Relaxed structures from a DFT study of gaseous Ru(acac); name: (acetylacetonato)ruthenium

They can include metastable forms and fragments. An ion may have rearranged or come apart. Learned potentials proposed many of the starting structures.

The neutral form of Ru(acac) (5 C, 7 H, 2 O and 1 Ru atoms, doublet), relaxed in ωB97X-D3(BJ):
15
pbc="F F F"
Ru 2.452 0.704 1.353
C -0.11 -2.522 0.439
C 0.46 -1.125 0.507
O 1.558 -1.03 1.154
C -0.224 -0.063 -0.12
C 0.141 1.297 -0.175
C -0.743 2.277 -0.91
O 1.183 1.815 0.353
H -0.282 -2.896 1.46
H 0.624 -3.191 -0.036
H -1.052 -2.561 -0.124
H -1.151 -0.328 -0.628
H -1.626 1.794 -1.348
H -0.161 2.763 -1.709
H -1.069 3.066 -0.215

The cation of Ru(acac) (5 C, 7 H, 2 O and 1 Ru atoms, charge +1, triplet), relaxed in ωB97X-D3(BJ):
15
pbc="F F F"
Ru 2.427 0.695 1.323
C -0.093 -2.527 0.453
C 0.424 -1.122 0.486
O 1.542 -0.989 1.132
C -0.267 -0.075 -0.14
C 0.107 1.275 -0.19
C -0.731 2.29 -0.904
O 1.178 1.768 0.354
H -0.22 -2.89 1.485
H 0.654 -3.173 -0.033
H -1.046 -2.599 -0.084
H -1.195 -0.34 -0.645
H -1.632 1.842 -1.341
H -0.13 2.76 -1.698
H -1.018 3.084 -0.197

The anion of Ru(acac) (5 C, 7 H, 2 O and 1 Ru atoms, charge -1, quintet), relaxed in ωB97X-D3(BJ):
15
pbc="F F F"
Ru 2.778 0.794 1.542
C -0.141 -2.525 0.419
C 0.452 -1.121 0.503
O 1.529 -1.031 1.146
C -0.249 -0.071 -0.138
C 0.138 1.291 -0.173
C -0.766 2.265 -0.923
O 1.16 1.801 0.351
H -0.316 -2.899 1.44
H 0.595 -3.194 -0.054
H -1.083 -2.561 -0.148
H -1.175 -0.337 -0.654
H -1.649 1.781 -1.365
H -0.181 2.753 -1.719
H -1.093 3.054 -0.228
